Relaxed crystal structures

ScZrB2N (R3m), relaxed in r2SCAN:
{"group": "R3m", "cell": {"a": 3.165, "c": 18.652}, "sites": [["Zr", "3a", 0, 0, 0.4025], ["Sc", "3a", 0, 0, 0.5951], ["B", "3a", 0, 0, 0.1666], ["B", "3a", 0, 0, 0.8286], ["N", "3a", 0, 0, -0.0047]]}

Hf2B2N (R-3m), relaxed in r2SCAN:
{"group": "R-3m", "cell": {"a": 3.144, "c": 18.606}, "sites": [["Hf", "6c", 0, 0, 0.4074], ["B", "6c", 0, 0, 0.1698], ["N", "3a", 0, 0, 0]]}

Hf3B4N (R-3m), relaxed in r2SCAN:
{"group": "R-3m", "cell": {"a": 3.139, "c": 29.079}, "sites": [["Hf", "3b", 0, 0, 0.5], ["Hf", "6c", 0, 0, 0.381], ["B", "6c", 0, 0, 0.1078], ["B", "6c", 0, 0, 0.2279], ["N", "3a", 0, 0, 0]]}

Hf3B2N2 (R-3m), relaxed in r2SCAN:
{"group": "R-3m", "cell": {"a": 3.166, "c": 26.359}, "sites": [["Hf", "3a", 0, 0, 0], ["Hf", "6c", 0, 0, 0.4355], ["B", "6c", 0, 0, 0.166], ["N", "6c", 0, 0, 0.2859]]}

Hf2B2N (P-6m2), relaxed in r2SCAN:
{"group": "P-6m2", "cell": {"a": 3.117, "c": 6.391}, "sites": [["Hf", "2g", 0, 0, 0.23], ["B", "1d", "1/3", "2/3", 0.5], ["B", "1f", "2/3", "1/3", 0.5], ["N", "1c", "1/3", "2/3", 0]]}

HfTaB2N (R3m), relaxed in r2SCAN:
{"group": "R3m", "cell": {"a": 3.088, "c": 18.382}, "sites": [["Hf", "3a", 0, 0, 0.4085], ["Ta", "3a", 0, 0, 0.5893], ["B", "3a", 0, 0, 0.1673], ["B", "3a", 0, 0, 0.8339], ["N", "3a", 0, 0, -0.004]]}

Hf4B2N3 (P-3m1), relaxed in r2SCAN:
{"group": "P-3m1", "cell": {"a": 3.167, "c": 11.453}, "sites": [["Hf", "2d", "1/3", "2/3", 0.1146], ["Hf", "2c", 0, 0, 0.3513], ["B", "2d", "1/3", "2/3", 0.4969], ["N", "1a", 0, 0, 0], ["N", "2d", "1/3", "2/3", 0.7727]]}

Hf2B2N (R-3m), relaxed in r2SCAN:
{"group": "R-3m", "cell": {"a": 3.156, "c": 36.826}, "sites": [["Hf", "3a", 0, 0, 0], ["Hf", "3b", 0, 0, 0.5], ["Hf", "6c", 0, 0, 0.4065], ["B", "6c", 0, 0, 0.1194], ["B", "6c", 0, 0, 0.2134], ["N", "6c", 0, 0, 0.2994]]}

Hf2B2N (P-6m2), relaxed in r2SCAN:
{"group": "P-6m2", "cell": {"a": 3.15, "c": 18.584}, "sites": [["Hf", "2h", "1/3", "2/3", 0.0758], ["Hf", "2g", 0, 0, 0.2208], ["Hf", "2g", 0, 0, 0.4063], ["B", "2h", "1/3", "2/3", 0.3121], ["B", "2i", "2/3", "1/3", 0.3139], ["B", "1d", "1/3", "2/3", 0.5], ["B", "1f", "2/3", "1/3", 0.5], ["N", "1a", 0, 0, 0], ["N", "2i", "2/3", "1/3", 0.1442]]}

Hf2B2N (P-6m2), relaxed in r2SCAN:
{"group": "P-6m2", "cell": {"a": 3.151, "c": 24.614}, "sites": [["Hf", "1e", "2/3", "1/3", 0], ["Hf", "2h", "1/3", "2/3", 0.1085], ["Hf", "2g", 0, 0, 0.2193], ["Hf", "2g", 0, 0, 0.3589], ["Hf", "1b", 0, 0, 0.5], ["B", "2h", "1/3", "2/3", 0.288], ["B", "2i", "2/3", "1/3", 0.2891], ["B", "2h", "1/3", "2/3", 0.4295], ["B", "2i", "2/3", "1/3", 0.4295], ["N", "2g", 0, 0, 0.0574], ["N", "2i", "2/3", "1/3", 0.1606]]}
